Relaxed crystal structures

YAgSn (P63mc), relaxed in r2SCAN+rVV10:
{"group": "P6_3mc", "cell": {"a": 4.686, "c": 7.395}, "sites": [["Y", "2a", 0, 0, 0], ["Ag", "2b", "1/3", "2/3", 0.1864], ["Sn", "2b", "1/3", "2/3", 0.7804]]}

Y2Ag2InSn (P3m1), relaxed in r2SCAN+rVV10:
{"group": "P3m1", "cell": {"a": 4.682, "c": 7.444}, "sites": [["Y", "1a", 0, 0, 0], ["Y", "1a", 0, 0, 0.4967], ["Ag", "1b", "1/3", "2/3", 0.1975], ["Sn", "1b", "1/3", "2/3", 0.7802], ["Ag", "1c", "2/3", "1/3", 0.6847], ["In", "1c", "2/3", "1/3", 0.2766]]}

BaAgInSn2 (I4mm), relaxed in r2SCAN+rVV10:
{"group": "I4mm", "cell": {"a": 4.917, "c": 11.652}, "sites": [["Ba", "2a", 0, 0, 0], ["Ag", "2a", 0, 0, 0.3731], ["In", "2a", 0, 0, 0.6057], ["Sn", "4b", 0, 0.5, 0.2543]]}

Li3AgSn (R3m), relaxed in r2SCAN+rVV10:
{"group": "R3m", "cell": {"a": 4.647, "c": 13.822}, "sites": [["Li", "3a", 0, 0, 0], ["Li", "3a", 0, 0, 0.1919], ["Li", "3a", 0, 0, 0.5891], ["Ag", "3a", 0, 0, 0.3972], ["Sn", "3a", 0, 0, 0.7898]]}

Sr3Ag2Sn3 (Cmcm), relaxed in r2SCAN+rVV10:
{"group": "Cmcm", "cell": {"a": 4.855, "b": 11.596, "c": 16.296}, "sites": [["Sr", "4c", 0, 0.1266, 0.25], ["Sr", "8f", 0, 0.4047, 0.1094], ["Ag", "8f", 0, 0.2978, 0.5995], ["Sn", "4c", 0, 0.8311, 0.25], ["Sn", "8f", 0, 0.1143, 0.0378]]}

Ba2Ag5Sn3 (Ibam), relaxed in r2SCAN+rVV10:
{"group": "Ibam", "cell": {"a": 11.411, "b": 13.282, "c": 6.808}, "sites": [["Ba", "8j", 0.2352, 0.1243, 0], ["Ag", "4a", 0, 0, 0.25], ["Ag", "8g", 0, 0.2688, 0.25], ["Ag", "8j", 0.1436, 0.385, 0], ["Sn", "4b", 0.5, 0, 0.25], ["Sn", "8j", 0.1176, 0.865, 0]]}

BaAgInSn2 (I-4m2), relaxed in r2SCAN+rVV10:
{"group": "I-4m2", "cell": {"a": 4.938, "c": 11.69}, "sites": [["Ba", "2a", 0, 0, 0], ["Ag", "2c", 0, 0.5, 0.25], ["In", "2d", 0, 0.5, 0.75], ["Sn", "4e", 0, 0, 0.379]]}

Ba2Ag5Sn3 (P4mm), relaxed in r2SCAN+rVV10:
{"group": "P4mm", "cell": {"a": 4.92, "c": 10.813}, "sites": [["Ba", "1a", 0, 0, 0], ["Ba", "1b", 0.5, 0.5, 0.5022], ["Ag", "2c", 0.5, 0, 0.248], ["Ag", "2c", 0.5, 0, 0.7497], ["Ag", "1a", 0, 0, 0.3683], ["Sn", "1a", 0, 0, 0.6199], ["Sn", "1b", 0.5, 0.5, 0.8782], ["Sn", "1b", 0.5, 0.5, 0.1437]]}
